Relaxed structures from a DFT study of As on Si's site next to N on C's site in SiC (P63mc); 4H polytype, on the hexagonal site of C and the quasi-cubic site of Si

They can include metastable forms, forms that only their symmetry keeps from distorting, and reference structures, such as a clean host or a free molecule. Many lattices were held, and may come from another functional. Learned potentials proposed many of the starting structures, and made any amorphous part.

A supercell with the defect (1 As, 79 C, 1 N and 79 Si atoms, charge +1, net moment 1 μB), relaxed in HSE06:
160
Lattice="-6.1558 10.6622 0 7.6948 -2.6655 -10.0772 -12.3116 -5.3311 0" pbc="T T T"
Si -0.014 -5.339 -10.072
Si 1.533 -2.618 -10.064
Si 4.629 -2.611 -10.064
Si 0.018 5.328 -10.07
As -3.078 5.449 -10.02
C -6.153 -5.324 -8.186
C -3.075 -5.33 -8.188
C -7.697 -2.663 -8.185
C -4.616 -2.667 -8.186
C -1.538 -2.666 -8.186
C 1.537 -2.649 -8.179
C 4.621 -2.649 -8.18
C -9.233 0.002 -8.189
C -6.153 -0.003 -8.186
C -3.079 -0.005 -8.187
C -0.004 0.006 -8.188
C 3.076 0.008 -8.186
C -10.769 2.668 -8.189
C -7.686 2.667 -8.194
C -4.594 2.676 -8.222
C -1.562 2.678 -8.222
C 1.531 2.672 -8.192
C -6.151 5.334 -8.188
C -0.003 5.337 -8.188
C -3.076 5.376 -8.1
Si -4.616 -6.218 -7.559
Si -6.156 -3.55 -7.554
Si -3.08 -3.555 -7.555
Si -0.001 -3.547 -7.553
Si -7.696 -0.887 -7.556
Si -4.617 -0.897 -7.552
Si -1.539 -0.889 -7.557
Si 4.618 -0.872 -7.553
Si -9.23 1.778 -7.561
Si -6.15 1.776 -7.571
Si -3.078 1.771 -7.562
Si -0.008 1.783 -7.569
Si 3.074 1.784 -7.558
Si -7.695 4.441 -7.56
Si 1.541 4.446 -7.557
Si 0.003 7.117 -7.554
Si 1.535 -0.872 -7.549
Si -4.632 4.438 -7.547
Si -1.524 4.441 -7.546
Si -3.078 7.163 -7.522
C -7.699 -6.217 -5.661
C -9.238 -3.551 -5.662
C -6.156 -3.556 -5.654
C -3.078 -3.558 -5.656
C -10.775 -0.886 -5.664
C -7.695 -0.888 -5.662
C -1.54 -0.889 -5.662
C 1.535 -0.882 -5.657
C -12.314 1.778 -5.662
C -9.231 1.776 -5.666
C -6.147 1.777 -5.675
C -3.079 1.777 -5.668
C -0.009 1.783 -5.672
C -10.773 4.44 -5.664
C -7.691 4.439 -5.667
C -4.617 4.442 -5.662
C -1.542 4.443 -5.662
C -6.155 7.109 -5.659
C -4.616 -0.901 -5.649
C -3.081 7.123 -5.643
Si -9.235 -5.326 -5.038
Si -6.157 -5.336 -5.047
Si -7.697 -2.663 -5.043
Si -4.616 -2.679 -5.024
Si -1.538 -2.664 -5.042
Si -12.31 0.002 -5.038
Si -9.233 0.001 -5.041
Si -6.154 0 -5.045
Si -3.077 0 -5.042
Si -0.003 0.006 -5.041
Si -13.848 2.671 -5.032
Si -10.77 2.663 -5.043
Si -7.689 2.662 -5.047
Si -4.615 2.664 -5.039
Si -1.542 2.666 -5.038
Si 1.535 2.669 -5.043
Si -9.23 5.324 -5.049
Si -6.157 5.333 -5.039
Si -3.079 5.337 -5.037
Si -4.622 8.007 -5.029
C -10.774 -2.668 -3.152
C -6.151 -0.004 -3.153
C -10.772 2.655 -3.152
C -7.687 2.655 -3.157
C -4.617 2.664 -3.151
C -1.541 2.665 -3.151
C -12.319 5.312 -3.155
C -9.224 5.312 -3.158
C -3.082 5.329 -3.15
C -9.232 -5.333 -3.148
C -7.694 -2.668 -3.149
C -4.615 -2.703 -3.093
C -12.314 -0.004 -3.15
C -9.232 -0.005 -3.15
C -3.078 0 -3.15
C -0.001 0.002 -3.149
C -13.853 2.658 -3.147
C -6.157 5.329 -3.15
C -7.694 7.997 -3.149
C -4.62 7.998 -3.144
Si -10.77 -4.442 -2.521
Si -7.692 -4.446 -2.53
Si -12.311 -1.779 -2.521
Si -9.236 -1.78 -2.524
Si -6.161 -1.776 -2.536
Si -3.07 -1.773 -2.535
Si -13.853 0.882 -2.519
Si -10.772 0.879 -2.521
Si -7.693 0.884 -2.523
Si -4.616 0.891 -2.522
Si -1.536 0.893 -2.52
Si -12.314 3.531 -2.523
Si -9.227 3.531 -2.527
Si -15.388 3.551 -2.519
Si -6.156 3.552 -2.523
Si -3.079 3.554 -2.52
Si -10.771 6.144 -2.543
Si -7.695 6.218 -2.531
Si -4.619 6.22 -2.52
Si -6.154 8.889 -2.521
N -10.771 5.872 -0.759
C -10.758 -4.444 -0.624
C -12.307 -1.778 -0.624
C -9.229 -1.783 -0.625
C -6.202 -1.717 -0.627
C -13.858 0.873 -0.623
C -10.772 0.872 -0.624
C -7.698 0.89 -0.624
C -4.615 0.901 -0.622
C -1.524 0.905 -0.623
C -12.323 3.508 -0.626
C -9.224 3.513 -0.629
C -15.385 3.55 -0.623
C -6.16 3.557 -0.625
C -3.078 3.555 -0.623
C -13.808 6.217 -0.632
C -7.734 6.222 -0.633
C -4.628 6.221 -0.623
C -9.182 8.949 -0.626
C -6.156 8.887 -0.624
Si -12.304 -5.328 0
Si -13.846 -2.654 0
Si -10.772 -2.669 -0.001
Si -12.315 -0.007 -0.001
Si -9.233 -0.006 0
Si -13.861 2.64 0.001
Si -10.773 2.638 -0.002
Si -7.69 2.655 0
Si -4.618 2.679 0
Si -15.376 5.325 -0.004
Si -12.31 5.263 -0.031
Si -9.236 5.266 -0.032
Si -6.169 5.331 -0.004
Si -3.086 5.327 0
Si -4.616 7.996 -0.001
